Relaxed surfaces of YNi4Zn8 (I4/mmm)

Miller indices refer to the conventional cell with roughly a = 8.5 Å, c = 5.0 Å. A slab's termination, or an adsorbate's site, needn't be the most stable one. Unless it was free, the lattice is the bulk crystal's, which may come from another functional.

A (100) slab (12 Ni, 3 Y and 24 Zn atoms), relaxed in r2SCAN with the first 13 atoms held:
39
Lattice="4.9835 0 0 0 8.4593 0 0 0 26.665" pbc="T T F"
Zn 2.492 4.23 11.88
Zn 2.492 0 12.452
Ni 1.246 2.115 12.67
Ni 3.738 2.115 12.67
Ni 1.246 6.344 12.67
Ni 3.738 6.344 12.67
Zn 0 4.23 12.889
Zn 0 0 13.461
Zn 2.492 1.324 14.785
Zn 0 2.333 14.785
Y 2.492 4.23 14.785
Zn 0 6.126 14.785
Zn 2.492 7.135 14.785
Zn 0 0 7.67
Zn 0 4.23 8.272
Zn 2.492 0 8.422
Zn 2.492 4.23 8.508
Ni 1.205 2.063 8.593
Ni 3.778 2.063 8.593
Ni 1.205 6.396 8.593
Ni 3.778 6.396 8.593
Y 0 0 10.465
Zn 2.492 1.925 10.587
Zn 0 2.916 10.617
Zn 0 5.544 10.617
Zn 2.492 6.534 10.587
Zn 0 0 16.158
Zn 0 4.23 16.586
Ni 1.253 2.116 16.881
Ni 3.731 2.116 16.881
Ni 1.253 6.343 16.881
Ni 3.731 6.343 16.881
Zn 2.492 0 17.124
Zn 2.492 4.23 17.752
Zn 0 2.935 18.891
Zn 0 5.524 18.891
Zn 2.492 1.865 19.015
Zn 2.492 6.595 19.015
Y 0 0 19.072

A (110) slab (16 Ni, 4 Y and 32 Zn atoms), relaxed in r2SCAN:
52
Lattice="4.9835 0 0 0 11.9632 0 0 0 27.2632" pbc="T T F"
Ni 1.168 0 8.029
Ni 3.815 0 8.029
Zn 0 2.162 8.571
Zn 0 9.801 8.571
Zn 2.492 3.864 8.685
Zn 2.492 8.099 8.685
Zn 0 4.729 9.25
Zn 0 7.234 9.25
Zn 2.492 1.407 9.346
Zn 2.492 10.556 9.346
Y 0 0 10.533
Y 2.492 5.982 10.646
Ni 1.23 3.05 10.651
Ni 3.754 3.05 10.651
Ni 1.23 8.913 10.651
Ni 3.754 8.913 10.651
Zn 2.492 1.375 11.961
Zn 0 4.671 12.024
Zn 0 7.292 12.024
Zn 2.492 10.588 11.961
Zn 0 2.044 12.663
Zn 2.492 3.944 12.72
Zn 2.492 8.019 12.72
Zn 0 9.92 12.663
Ni 1.26 0 13.587
Ni 3.724 0 13.587
Ni 1.26 5.982 13.676
Ni 3.724 5.982 13.676
Zn 2.492 2.037 14.543
Zn 2.492 9.926 14.543
Zn 0 3.938 14.6
Zn 0 8.025 14.6
Zn 0 1.31 15.239
Zn 0 10.653 15.239
Zn 2.492 4.606 15.302
Zn 2.492 7.357 15.302
Y 2.492 0 16.617
Ni 1.23 2.931 16.612
Ni 3.754 2.931 16.612
Ni 1.23 9.032 16.612
Ni 3.754 9.032 16.612
Y 0 5.982 16.73
Zn 2.492 4.574 17.917
Zn 2.492 7.389 17.917
Zn 0 1.253 18.013
Zn 0 10.711 18.013
Zn 2.492 2.118 18.579
Zn 2.492 9.845 18.579
Zn 0 3.82 18.692
Zn 0 8.144 18.692
Ni 1.168 5.982 19.234
Ni 3.815 5.982 19.234

A (101) slab (12 Ni, 3 Y and 24 Zn atoms), relaxed in r2SCAN with the first 13 atoms held:
39
Lattice="6.4799 0 0 0.9582 6.4086 0 0 0 26.9972" pbc="T T F"
Zn 5.242 4.516 11.944
Zn 1.897 1.634 12.234
Zn 4.284 0.611 12.906
Ni 6.001 2.379 12.906
Zn 1.238 4.146 12.906
Ni 3.24 5.583 12.906
Zn 3.625 3.123 13.579
Zn 0.28 0.241 13.869
Zn 2.667 0.55 15.053
Ni 5.043 1.553 15.053
Zn 0.938 2.556 15.053
Ni 2.282 4.758 15.053
Y 5.522 4.758 15.053
Zn 7.259 6.254 7.798
Zn 3.733 3.217 8.145
Zn 6.199 2.363 8.542
Zn 3.253 5.781 8.542
Ni 4.342 0.862 8.774
Ni 1.495 4.166 8.774
Zn 5.553 4.784 9.174
Zn 2.138 1.842 9.48
Ni 6.946 3.191 10.739
Ni 4.183 6.397 10.739
Y 7.432 6.403 10.735
Zn 4.554 2.207 10.852
Zn 2.856 4.178 10.852
Zn 3.305 2.848 16.253
Zn 7.43 6.402 16.517
Ni 4.078 0.733 17.211
Zn 5.78 2.524 17.163
Ni 1.328 3.925 17.211
Zn 3.351 5.343 17.163
Zn 1.701 1.466 18.018
Zn 5.85 5.04 18.271
Zn 5.596 0.939 19.274
Ni 6.83 3.076 19.258
Zn 1.756 5.395 19.274
Ni 4.052 6.3 19.258
Y 3.711 3.198 19.36

A (310) slab (16 Ni, 4 Y and 32 Zn atoms), relaxed in r2SCAN with the first 21 atoms held:
52
Lattice="4.9835 0 0 2.4917 13.3753 0 0 0 26.0433" pbc="T T F"
Zn 2.492 2.594 11.206
Zn 2.492 10.1 11.249
Zn 4.983 3.551 11.525
Zn 4.983 0.919 12.043
Y 2.492 5.35 12.124
Ni 3.738 12.038 12.124
Ni 6.229 12.038 12.124
Zn 4.983 9.781 12.206
Zn 4.983 7.149 12.724
Zn 2.492 0.6 13
Zn 2.492 8.107 13.043
Ni 1.246 2.675 13.462
Ni 3.738 2.675 13.462
Zn 4.983 4.75 13.924
Zn 2.492 10.619 13.881
Zn 4.983 11.576 14.2
Zn 4.983 8.944 14.718
Y 0 0 14.799
Ni 1.246 6.688 14.799
Ni 3.738 6.688 14.799
Zn 2.492 4.431 14.881
Zn 2.492 11.382 7.743
Ni 3.773 13.353 8.335
Ni 6.197 13.354 8.334
Zn 2.493 2.116 8.581
Zn 4.984 7.955 8.696
Zn 4.985 2.086 8.806
Zn 2.493 8.962 8.785
Zn 2.492 6.262 9.342
Y 4.984 10.808 9.359
Ni 1.299 4.037 9.591
Ni 3.686 4.038 9.591
Zn 2.492 12.527 10.136
Zn 4.985 5.929 10.291
Zn 2.493 0.106 10.461
Ni 3.723 8.007 10.782
Ni 6.245 8.008 10.781
Zn 2.492 1.753 15.301
Zn 4.983 2.814 15.728
Zn 2.492 8.58 15.732
Ni 3.728 10.698 16.111
Ni 6.239 10.699 16.112
Zn 4.98 5.225 16.542
Zn 4.983 12.742 16.641
Zn 2.491 6.114 16.932
Ni 1.183 1.27 17.21
Ni 3.804 1.267 17.21
Zn 2.5 3.417 17.343
Y 4.982 7.971 17.481
Zn 2.493 12.452 17.554
Zn 2.492 9.802 18.084
Zn 4.984 10.713 18.251
